Relaxed structures: P63/mmc Mg(0001) on I4/mmm La2BiO2(103)

9 cells of Mg(0001) on 2 of La2BiO2(103), with [4-510] along [010]; the film is strained by +1.4% and −3.0% in the plane and +0.4% along its normal. The learned potential PET-MAD placed the film on the substrate, for up to three pairs of terminations. DFT then relaxed up to 6 Å on each side of the interface, with the rest of the substrate held and the rest of the film rigid, and the same atoms of each slab alone.

The interface (8 Bi, 16 La, 45 Mg and 16 O atoms), relaxed in r2SCAN+rVV10:
85
Lattice="-8.1156 0 0 -2.0289 -9.325 0 0 0 38.4" pbc="T T F"
O -6.091 -5.553 7.477
O -2.033 -5.553 7.477
La -8.122 -4.614 8.132
La -4.064 -4.614 8.132
La -6.093 -7.72 8.354
La -2.036 -7.72 8.354
Bi -6.095 -1.653 8.551
Bi -2.037 -1.653 8.551
O -8.12 -6.809 9.011
O -4.062 -6.809 9.011
O -6.089 -7.931 10.625
O -2.031 -7.931 10.625
Bi -6.093 -3.839 11.115
Bi -2.035 -3.839 11.115
La -8.12 -0.884 11.392
La -4.062 -0.884 11.392
La -8.121 -7.027 11.452
La -4.063 -7.027 11.452
O -8.118 -9.249 12.164
O -4.06 -9.249 12.164
O -8.127 -1.308 13.704
O -4.059 -1.313 13.697
Bi -6.052 -6.615 14.338
La -4.05 -3.655 14.289
La -8.133 -3.637 14.26
Bi -2.062 -6.658 14.383
La -6.089 -0.382 14.479
La -2.04 -0.375 14.503
O -6.086 -2.709 15.082
O -2.044 -2.704 15.127
O -4.051 -4.171 16.645
O -8.121 -4.137 16.569
La -8.078 -6.424 17.142
La -6.101 -3.217 17.329
La -4.056 -6.399 17.387
La -2.027 -3.279 17.387
Bi -4.289 -0.152 17.759
Bi -0.159 -0.407 17.935
O -1.924 -5.595 18.166
O -6.125 -5.456 18.183
Mg -1.369 -5.662 20.108
Mg -6.304 -4.923 20.122
Mg -2.518 -0.525 20.083
Mg -6.92 -7.876 20.372
Mg -5.569 -1.514 20.362
Mg -9.84 -8.687 20.549
Mg -8.45 -2.61 20.497
Mg -3.491 -3.614 20.747
Mg -4.08 -6.8 20.926
Mg -7.372 -6.081 22.974
Mg -0.877 -0.889 23.048
Mg -8.087 -9.2 23.059
Mg -1.526 -4.023 23.115
Mg -6.694 -2.985 23.055
Mg -3.785 -1.89 23.15
Mg -5.188 -8.208 23.201
Mg -2.186 -7.083 23.191
Mg -4.487 -5.03 23.279
Mg -9.873 -8.854 25.76
Mg -6.943 -7.818 25.76
Mg -4.012 -6.782 25.76
Mg -9.197 -5.745 25.76
Mg -6.266 -4.709 25.76
Mg -3.336 -3.673 25.76
Mg -8.521 -2.637 25.76
Mg -5.59 -1.601 25.76
Mg -2.659 -0.565 25.76
Mg -8.084 -9.19 28.364
Mg -5.154 -8.153 28.364
Mg -2.223 -7.117 28.364
Mg -7.408 -6.081 28.364
Mg -4.477 -5.045 28.364
Mg -1.547 -4.009 28.364
Mg -6.732 -2.973 28.364
Mg -3.801 -1.937 28.364
Mg -0.87 -0.901 28.364
Mg -9.876 -8.852 30.989
Mg -6.945 -7.816 30.989
Mg -4.014 -6.78 30.989
Mg -9.199 -5.744 30.989
Mg -6.269 -4.707 30.989
Mg -3.338 -3.671 30.989
Mg -8.523 -2.635 30.989
Mg -5.593 -1.599 30.989
Mg -2.662 -0.563 30.989

The slab of I4/mmm La2BiO2(103) alone (8 Bi, 16 La and 16 O atoms), relaxed in r2SCAN+rVV10:
40
Lattice="-8.1156 0 0 -2.0289 -9.325 0 0 0 24" pbc="T T F"
O -6.091 -5.553 6.643
O -2.033 -5.553 6.643
La -8.122 -4.614 7.298
La -4.064 -4.614 7.298
La -6.093 -7.72 7.52
La -2.036 -7.72 7.52
Bi -6.095 -1.653 7.717
Bi -2.037 -1.653 7.717
O -8.12 -6.809 8.178
O -4.062 -6.809 8.178
O -6.089 -7.931 9.791
O -2.031 -7.931 9.791
Bi -6.093 -3.839 10.281
Bi -2.035 -3.839 10.281
La -8.121 -7.027 10.618
La -4.063 -7.027 10.618
La -8.12 -0.884 10.558
La -4.062 -0.884 10.558
O -8.118 -9.249 11.33
O -4.06 -9.249 11.33
O -8.098 -1.295 12.854
O -4.08 -1.296 12.856
Bi -6.094 -6.472 13.433
Bi -2.027 -6.467 13.43
La -8.107 -3.566 13.527
La -4.071 -3.567 13.538
La -2.031 -0.355 13.675
La -6.09 -0.333 13.663
O -2.03 -2.689 14.327
O -6.091 -2.618 14.399
O -8.094 -4.037 15.872
O -4.08 -4.01 15.888
La -8.107 -6.268 16.553
La -4.062 -6.276 16.564
La -2.026 -3.176 16.609
La -6.091 -3.145 16.648
Bi -3.667 -0.077 16.845
Bi -0.389 -0.086 16.836
O -6.107 -5.373 17.301
O -2.006 -5.432 17.278

The strained slab of P63/mmc Mg(0001) alone (45 Mg atoms), relaxed in r2SCAN+rVV10:
45
Lattice="-8.1156 0 0 -2.0289 -9.325 0 0 0 24" pbc="T T F"
Mg -9.892 -8.883 6.703
Mg -6.961 -7.846 6.704
Mg -4.03 -6.81 6.702
Mg -9.215 -5.774 6.702
Mg -6.285 -4.737 6.702
Mg -3.354 -3.701 6.703
Mg -8.538 -2.665 6.705
Mg -5.608 -1.629 6.703
Mg -2.677 -0.593 6.703
Mg -8.078 -9.226 9.369
Mg -5.147 -8.189 9.368
Mg -2.216 -7.153 9.368
Mg -7.401 -6.116 9.368
Mg -4.47 -5.081 9.368
Mg -1.54 -4.045 9.369
Mg -6.725 -3.009 9.369
Mg -3.794 -1.972 9.368
Mg -0.864 -0.936 9.369
Mg -9.882 -8.884 11.998
Mg -6.952 -7.848 11.998
Mg -4.021 -6.812 11.998
Mg -9.206 -5.776 11.998
Mg -6.275 -4.74 11.998
Mg -3.345 -3.704 11.998
Mg -8.53 -2.668 11.998
Mg -5.599 -1.632 11.998
Mg -2.668 -0.596 11.998
Mg -8.093 -9.22 14.602
Mg -5.163 -8.184 14.602
Mg -2.232 -7.148 14.602
Mg -7.417 -6.112 14.602
Mg -4.486 -5.076 14.602
Mg -1.556 -4.04 14.602
Mg -6.74 -3.003 14.602
Mg -3.81 -1.967 14.602
Mg -0.879 -0.931 14.602
Mg -9.885 -8.883 17.227
Mg -6.954 -7.846 17.227
Mg -4.023 -6.81 17.227
Mg -9.208 -5.774 17.227
Mg -6.278 -4.738 17.227
Mg -3.347 -3.702 17.227
Mg -8.532 -2.666 17.227
Mg -5.601 -1.63 17.227
Mg -2.671 -0.594 17.227
